Relaxed surfaces of CuPd2 (Immm)

Miller indices refer to the conventional cell with roughly a = 2.7 Å, b = 8.1 Å, c = 3.8 Å. A slab's termination, or an adsorbate's site, needn't be the most stable one. Unless it was free, the lattice is the bulk crystal's, which may come from another functional.

A (130) slab (8 Cu and 16 Pd atoms), relaxed in r2SCAN:
24
Lattice="3.7338 0 0 -1.8669 5.789 0 0 0 27.8448" pbc="T T F"
Pd 1.867 3.801 7.134
Pd 1.867 0.038 7.183
Cu 0 1.906 7.32
Pd 1.867 1.899 9.094
Pd 0 3.903 9.114
Cu 1.867 5.769 9.083
Cu 1.867 3.88 11.026
Pd 0 5.774 11.006
Pd 0 1.977 11.055
Pd 0 3.863 12.93
Pd 0 0.064 12.986
Cu 1.867 1.964 12.957
Cu 1.867 0.049 14.887
Pd 0 1.949 14.859
Pd 1.867 3.939 14.915
Pd 0 0.037 16.79
Pd 1.867 2.028 16.839
Cu 0 3.923 16.819
Pd 1.867 3.9 18.731
Pd 1.867 0.115 18.751
Cu 0 2.033 18.762
Cu 0 0.107 20.525
Pd 1.867 1.975 20.662
Pd 0 4.001 20.711

A (021) slab (20 Cu and 40 Pd atoms), relaxed in r2SCAN:
60
Lattice="2.7171 0 0 0 22.2146 0 0 0 28.1" pbc="T T F"
Cu 0 0.169 7.428
Pd 1.359 2.347 7.744
Pd 1.359 13.576 7.735
Pd 0 4.666 8.071
Pd 0 15.871 8.061
Cu 1.359 6.815 8.608
Cu 1.359 18 8.577
Pd 0 9.048 8.945
Pd 0 20.211 8.913
Pd 1.359 11.395 9.214
Pd 1.359 0.304 9.576
Cu 0 13.652 9.931
Cu 0 2.548 10.001
Pd 1.359 4.772 10.428
Pd 1.359 15.908 10.413
Pd 0 7.129 10.825
Pd 0 18.266 10.801
Cu 1.359 9.355 11.198
Cu 1.359 20.475 11.271
Pd 0 11.574 11.608
Pd 0 0.5 11.906
Pd 1.359 13.896 12.179
Pd 1.359 2.822 12.278
Cu 0 5.054 12.677
Cu 0 16.138 12.668
Pd 1.359 7.284 13.172
Pd 1.359 18.366 13.154
Pd 0 9.624 13.464
Pd 0 20.681 13.573
Cu 1.359 11.846 13.915
Cu 1.359 0.705 14.185
Pd 0 14.085 14.527
Pd 0 2.927 14.636
Pd 1.359 5.267 14.928
Pd 1.359 16.401 14.946
Cu 0 7.497 15.423
Cu 0 18.628 15.432
Pd 1.359 9.73 15.822
Pd 1.359 20.87 15.921
Pd 0 12.052 16.194
Pd 0 0.977 16.492
Cu 1.359 14.292 16.829
Cu 1.359 3.196 16.902
Pd 0 5.423 17.275
Pd 0 16.5 17.299
Pd 1.359 7.78 17.672
Pd 1.359 18.859 17.687
Cu 0 10.004 18.099
Cu 0 21.114 18.169
Pd 1.359 12.248 18.524
Pd 1.359 1.157 18.886
Pd 0 3.503 19.155
Pd 0 14.556 19.187
Cu 1.359 5.737 19.492
Cu 1.359 16.766 19.523
Pd 0 7.886 20.029
Pd 0 18.895 20.039
Pd 1.359 10.205 20.356
Pd 1.359 21.19 20.365
Cu 0 12.383 20.672

A (231) slab (10 Cu and 20 Pd atoms), relaxed in r2SCAN:
30
Lattice="4.7151 0 0 2.1739 7.6435 0 0 0 24.7301" pbc="T T F"
Pd 2.274 0.684 7.215
Pd 5.421 5.752 7.259
Cu 1.545 3.265 7.406
Pd 3.935 2.559 8.229
Pd 3.054 5.141 8.241
Cu 4.699 0.042 8.327
Pd 1.504 1.86 9.509
Cu 5.418 4.421 9.509
Pd 4.599 6.95 9.523
Cu 3.926 1.212 10.615
Pd 3.12 3.738 10.603
Pd 2.208 6.301 10.607
Pd 1.64 0.495 11.824
Pd 5.43 3.072 11.791
Cu 4.634 5.593 11.809
Cu 3.143 2.388 12.921
Pd 2.347 4.909 12.939
Pd 6.137 7.487 12.907
Pd 0.854 1.681 14.123
Pd 4.657 4.244 14.127
Cu 3.851 6.77 14.115
Pd 3.178 1.031 15.207
Cu 2.359 3.56 15.221
Pd 6.273 6.121 15.221
Cu 0.904 0.296 16.403
Pd 4.723 2.84 16.49
Pd 3.842 5.422 16.502
Cu 1.517 4.716 17.324
Pd 2.356 2.229 17.472
Pd 5.503 7.297 17.515

A (161) slab (10 Cu and 20 Pd atoms), relaxed in r2SCAN:
30
Lattice="4.6178 0 0 -2.1305 7.768 0 0 0 24.8141" pbc="T T F"
Pd 2.489 6.295 7.223
Pd 3.933 1.192 7.277
Cu 3.111 3.705 7.39
Pd 0.828 4.406 8.216
Pd 0.161 7.086 8.299
Cu 1.593 1.873 8.359
Pd -0.693 2.562 9.524
Pd -1.416 5.205 9.545
Cu 2.488 7.759 9.501
Pd 2.309 0.684 10.618
Cu 0.885 5.905 10.629
Pd 1.601 3.35 10.687
Cu -0.712 4.04 11.842
Pd -1.421 6.608 11.802
Pd 0.013 1.462 11.87
Pd 1.586 4.754 12.944
Cu 2.311 2.175 12.972
Pd 0.889 7.376 13.012
Pd -0.002 2.866 14.127
Cu 0.714 0.31 14.185
Pd -0.711 5.532 14.196
Pd 3.015 1.011 15.269
Pd 2.292 3.654 15.29
Cu 1.598 6.225 15.313
Cu 0.006 4.343 16.455
Pd -0.692 6.897 16.515
Pd 0.771 1.809 16.599
Cu 3.105 2.511 17.424
Pd 2.284 5.024 17.537
Pd 1.597 7.688 17.591

A (132) slab (10 Cu and 20 Pd atoms), relaxed in r2SCAN:
30
Lattice="4.7151 0 0 -0.0874 6.5928 0 0 0 26.3956" pbc="T T F"
Pd 2.175 6.556 7.184
Pd 3.918 2.147 7.265
Cu 0.715 4.405 7.341
Pd 1.525 2.202 8.459
Pd 3.111 4.398 8.455
Cu 4.624 6.583 8.478
Pd 2.426 0.025 9.85
Cu 3.936 2.233 9.856
Pd 0.719 4.417 9.869
Pd 0.026 0.06 11.173
Pd 1.643 2.249 11.205
Cu 3.139 4.455 11.175
Cu 2.453 0.092 12.521
Pd 3.962 2.293 12.508
Pd 0.857 4.488 12.557
Pd 3.18 4.524 13.838
Pd 0.163 0.127 13.888
Cu 1.672 2.328 13.874
Pd 2.482 0.17 15.19
Pd 4.098 2.359 15.222
Cu 0.898 4.557 15.221
Cu 0.188 0.187 16.539
Pd 1.699 2.395 16.546
Pd 3.319 4.595 16.526
Pd 2.6 0.217 17.937
Cu 4.129 2.429 17.917
Pd 0.926 4.614 17.941
Pd 0.207 0.272 19.13
Cu 3.322 4.607 19.054
Pd 1.863 2.456 19.212

A (053) slab (11 Cu and 22 Pd atoms), relaxed in r2SCAN:
33
Lattice="2.7171 0 0 1.3586 15.4676 0 0 0 24.8163" pbc="T T F"
Pd 2.717 4.538 7.328
Cu 1.359 13.282 7.689
Pd 1.359 6.802 7.805
Pd 2.717 15.428 8.136
Cu 2.717 8.877 8.463
Pd 2.717 2.252 8.635
Pd 1.359 11.033 9.027
Cu 1.359 4.407 9.523
Pd 2.717 13.276 9.846
Pd 2.717 6.598 10.147
Cu 2.717 0.021 10.381
Pd 1.359 8.917 10.695
Pd 1.359 2.201 11.038
Cu 2.717 11.073 11.415
Pd 2.717 4.463 11.778
Pd 1.359 13.239 12.178
Cu 1.359 6.658 12.408
Pd 1.359 0.078 12.639
Pd 2.717 8.853 13.038
Cu 2.717 2.243 13.402
Pd 1.359 11.115 13.778
Pd 1.359 4.399 14.121
Cu 2.717 13.296 14.435
Pd 2.717 6.718 14.669
Pd 2.717 0.041 14.97
Cu 1.359 8.909 15.294
Pd 1.359 2.283 15.79
Pd 2.717 11.064 16.181
Cu 2.717 4.439 16.353
Pd 1.359 13.356 16.68
Pd 1.359 6.514 17.011
Cu 1.359 0.034 17.128
Pd 2.717 8.778 17.488

A (051) slab (20 Cu and 40 Pd atoms), relaxed in r2SCAN:
60
Lattice="2.7171 0 0 0 20.3996 0 0 0 29.3296" pbc="T T F"
Cu 0 20.193 7.342
Pd 0 7.808 7.729
Pd 1.359 18.056 7.713
Pd 1.359 5.531 8.148
Pd 0 15.781 8.216
Cu 0 3.385 8.667
Cu 1.359 13.612 8.771
Pd 1.359 1.222 8.965
Pd 0 11.435 9.097
Pd 1.359 9.155 9.617
Pd 0 19.32 9.761
Cu 0 6.808 10.119
Cu 1.359 17.045 10.188
Pd 1.359 4.556 10.613
Pd 0 14.826 10.687
Pd 0 2.225 11.131
Pd 1.359 12.505 11.213
Cu 0 10.266 11.627
Cu 1.359 0.041 11.699
Pd 1.359 8.019 12.048
Pd 0 18.205 12.179
Pd 0 5.725 12.654
Pd 1.359 15.924 12.76
Cu 1.359 3.459 13.101
Cu 0 13.672 13.194
Pd 0 1.239 13.626
Pd 1.359 11.414 13.631
Pd 0 9.116 14.143
Pd 1.359 19.354 14.251
Cu 1.359 6.873 14.61
Cu 0 17.098 14.719
Pd 0 4.618 15.078
Pd 1.359 14.855 15.187
Pd 1.359 2.333 15.704
Pd 0 12.557 15.699
Cu 1.359 10.299 16.135
Cu 0 0.113 16.229
Pd 0 8.047 16.569
Pd 1.359 18.246 16.676
Pd 1.359 5.766 17.151
Pd 0 15.952 17.282
Cu 0 3.531 17.63
Cu 1.359 13.705 17.703
Pd 0 11.466 18.117
Pd 1.359 1.347 18.199
Pd 1.359 9.145 18.643
Pd 0 19.415 18.717
Cu 0 6.926 19.141
Cu 1.359 17.163 19.21
Pd 1.359 4.652 19.569
Pd 0 14.817 19.713
Pd 1.359 12.536 20.233
Pd 0 2.35 20.364
Cu 0 10.36 20.559
Cu 1.359 0.187 20.663
Pd 1.359 8.19 21.114
Pd 0 18.44 21.181
Pd 0 5.915 21.617
Pd 1.359 16.163 21.601
Cu 1.359 3.779 21.988

A (111) slab (10 Cu and 20 Pd atoms), relaxed in r2SCAN:
30
Lattice="4.6178 0 0 1.5987 8.5107 0 0 0 24.5177" pbc="T T F"
Pd 4.61 5.131 7.254
Cu 2.36 3.881 7.633
Pd 4.644 2.578 7.862
Pd 2.329 1.264 8.213
Cu 0.061 -0.001 8.613
Pd 3.963 7.213 8.825
Pd 1.678 5.861 9.185
Cu 3.947 4.532 9.64
Pd 1.6 3.26 9.985
Pd 3.905 1.844 10.355
Cu 1.614 0.551 10.673
Pd 5.52 7.776 11.009
Pd 3.214 6.408 11.36
Cu 5.52 5.131 11.708
Pd 3.201 3.836 12.069
Pd 0.885 2.405 12.449
Cu 3.184 1.11 12.81
Pd 2.471 8.343 13.157
Pd 4.782 6.975 13.508
Cu 2.472 5.689 13.845
Pd 4.799 4.396 14.163
Pd 2.486 2.98 14.532
Cu 4.757 1.708 14.878
Pd 2.408 0.379 15.333
Pd 1.722 7.538 15.692
Cu 4.025 6.241 15.905
Pd 1.757 4.976 16.305
Pd 4.06 3.662 16.656
Cu 1.726 2.359 16.885
Pd 4.094 1.109 17.263
